Relaxed point defects in TiNbC2 (R-3m)

Each is one defect in a periodic cell, named by the atoms that it adds and removes. Nearby atoms may have rearranged, and its site needn't be the most stable one. Unless it was free, the lattice is the bulk crystal's, which may come from another functional.

V in place of one Ti atom (C30Nb15Ti14V), relaxed in r2SCAN:
60
Lattice="4.6795 -6.304 -5.0814 3.1197 -7.2046 5.0814 -7.7992 -0.9006 -5.0814" pbc="T T T"
Nb -1.566 -8.102 -7.635
Nb -3.121 -5.411 -7.632
C -1.561 -9.905 -6.323
C -3.12 -7.204 -6.327
C -0.002 -7.204 -6.324
C -4.678 -4.502 -6.323
Ti -1.556 -11.713 -5.08
Ti 0 -9.006 -5.084
Ti 3.125 -8.995 -5.079
Ti -1.564 -6.304 -5.086
Ti 1.567 -6.306 -5.078
Ti -3.12 -3.603 -5.08
C 1.546 -13.517 -3.855
C 4.681 -8.09 -3.857
C 3.132 -5.41 -3.857
C -0.007 -10.807 -3.838
C 3.119 -10.806 -3.842
C -1.56 -8.104 -3.838
C 1.563 -8.103 -3.843
C -3.118 -5.405 -3.838
C 0.001 -5.403 -3.841
C -4.676 -2.704 -3.832
C -1.557 -2.702 -3.838
Nb 3.112 -12.615 -2.548
Nb -1.567 -9.903 -2.535
Nb 1.561 -9.907 -2.544
Nb 4.683 -9.896 -2.548
Nb -3.127 -7.208 -2.532
Nb 0 -7.205 -2.541
Nb 3.127 -7.201 -2.549
Nb -4.683 -4.513 -2.534
Nb -1.561 -4.503 -2.538
Nb 1.567 -4.506 -2.546
Nb -3.112 -1.794 -2.534
C 1.557 -11.707 -1.243
C 4.676 -11.705 -1.25
C -3.132 -8.999 -1.224
C -0.001 -9.006 -1.241
C 3.118 -9.004 -1.243
C -4.681 -6.319 -1.225
C -1.563 -6.307 -1.238
C 1.56 -6.305 -1.243
C -3.119 -3.603 -1.24
C 0.007 -3.602 -1.244
C -1.546 -0.892 -1.226
Ti 3.12 -10.807 -0.001
Ti -1.567 -8.103 -0.003
Ti 1.564 -8.105 0.004
Ti 4.677 -8.102 -0.002
Ti -3.125 -5.415 -0.002
Ti 0 -5.403 0.002
Ti 3.122 -5.407 0.002
Ti 1.556 -2.696 -0.002
V 0 0 0
C 4.678 -9.907 1.241
C 0.002 -7.205 1.243
C 3.12 -7.205 1.246
C 1.561 -4.504 1.242
Nb 3.121 -8.998 2.551
Nb 1.566 -6.307 2.554

V in place of one Nb atom (C30Nb14Ti15V, net moment 0.5 μB), relaxed in r2SCAN:
60
Lattice="4.6795 -6.304 -5.0814 3.1197 -7.2046 5.0814 -7.7992 -0.9006 -5.0814" pbc="T T T"
Nb -1.556 -8.107 -7.624
Nb -3.123 -5.402 -7.62
C -1.557 -9.908 -6.324
C -3.12 -7.205 -6.319
C 0 -7.206 -6.323
C -4.681 -4.499 -6.324
Ti -1.557 -11.707 -5.078
Ti -3.122 -8.989 -5.064
Ti -0.003 -9.007 -5.085
Ti -4.666 -6.312 -5.062
Ti -1.575 -6.31 -5.066
Ti 1.56 -6.304 -5.081
Ti -6.234 -3.599 -5.081
Ti -3.126 -3.606 -5.082
C 1.56 -13.509 -3.844
C -0.003 -10.805 -3.839
C 3.12 -10.808 -3.838
C -1.592 -8.087 -3.816
C 1.556 -8.105 -3.838
C 4.681 -8.106 -3.839
C -3.12 -5.441 -3.817
C -0.006 -5.406 -3.838
C 3.119 -5.402 -3.84
C -4.678 -2.705 -3.839
C -1.558 -2.703 -3.838
Nb -3.112 -1.805 -2.55
Nb 3.122 -12.611 -2.544
Nb -1.578 -9.88 -2.541
Nb 1.553 -9.903 -2.546
Nb 4.687 -9.909 -2.536
V -3.12 -7.205 -2.541
Nb -0.032 -7.202 -2.543
Nb 3.118 -7.202 -2.538
Nb -4.662 -4.53 -2.541
Nb -1.574 -4.527 -2.541
Nb 1.552 -4.499 -2.531
C -3.119 -8.969 -1.265
C -4.647 -6.322 -1.265
C -1.593 -6.322 -1.264
C 1.558 -11.707 -1.242
C 4.683 -11.708 -1.243
C -0.003 -9.004 -1.238
C 3.12 -9.005 -1.244
C 1.556 -6.305 -1.242
C -3.124 -3.606 -1.24
C -0.002 -3.601 -1.243
C -1.554 -0.898 -1.243
Ti 3.113 -10.804 0.007
Ti -4.665 -8.099 -0.015
Ti -1.573 -8.097 -0.02
Ti 1.56 -8.099 -0.001
Ti -3.118 -5.42 -0.017
Ti 0 -5.41 0.001
Ti -1.553 -2.705 -0.007
C 4.684 -9.903 1.24
C 0.004 -7.204 1.242
C 1.562 -4.504 1.238
C 3.153 -7.187 1.264
Nb 3.134 -8.982 2.541
Nb 1.592 -6.307 2.543

V in place of one C atom (C29Nb15Ti15V, net moment 1.7 μB), relaxed in r2SCAN:
60
Lattice="4.6795 -6.304 -5.0814 3.1197 -7.2046 5.0814 -7.7992 -0.9006 -5.0814" pbc="T T T"
Nb -3.111 -5.367 -7.652
Nb -1.519 -8.117 -7.645
C -1.535 -9.949 -6.343
C 0.051 -7.205 -6.344
C -4.705 -4.458 -6.336
V -3.149 -7.189 -5.337
Ti 0.008 -9.01 -5.109
Ti 1.643 -6.307 -5.117
Ti -1.224 -6.144 -5.053
Ti -3.123 -3.609 -5.106
Ti -7.788 -0.899 -5.073
C -1.612 -8.075 -3.955
C -3.118 -5.47 -3.954
C 3.103 -10.803 -3.857
C -1.56 -2.702 -3.862
C 1.559 -13.512 -3.842
C 0.005 -10.833 -3.838
C 1.584 -8.097 -3.839
C 4.671 -8.09 -3.835
C 0.078 -5.37 -3.812
C 3.141 -5.414 -3.832
C -4.696 -2.687 -3.841
Nb 3.132 -12.615 -2.568
Nb 1.569 -9.914 -2.555
Nb 4.677 -9.919 -2.561
Nb 3.09 -7.231 -2.578
Nb -3.115 -1.799 -2.575
Nb -1.552 -9.913 -2.541
Nb -3.117 -7.205 -2.537
Nb 0.005 -7.207 -2.537
Nb -4.685 -4.493 -2.548
Nb -1.575 -4.49 -2.549
Nb 1.546 -4.493 -2.548
C 1.589 -11.687 -1.259
C 4.704 -11.723 -1.263
C -3.127 -8.994 -1.258
C -0.007 -9.004 -1.26
C 3.105 -9.033 -1.253
C -4.67 -6.314 -1.26
C -1.575 -6.304 -1.258
C 1.508 -6.303 -1.256
C -3.123 -3.606 -1.262
C -0.029 -3.585 -1.263
C -1.547 -0.899 -1.267
Ti 6.28 -10.873 -0.024
Ti 3.123 -10.808 -0.025
Ti 4.707 -8.475 0.026
Ti -1.567 -8.098 -0.01
Ti 1.561 -8.097 -0.027
Ti -3.121 -5.41 -0.013
Ti -0.081 -5.405 -0.017
Ti 2.774 -5.203 0.021
Ti -1.565 -2.7 -0.031
Ti 1.514 -2.635 -0.02
C 3.176 -7.171 1.13
C -0.003 -7.207 1.218
C 4.691 -9.99 1.266
C 1.469 -4.452 1.259
Nb 3.1 -8.995 2.528
Nb 1.554 -6.309 2.522
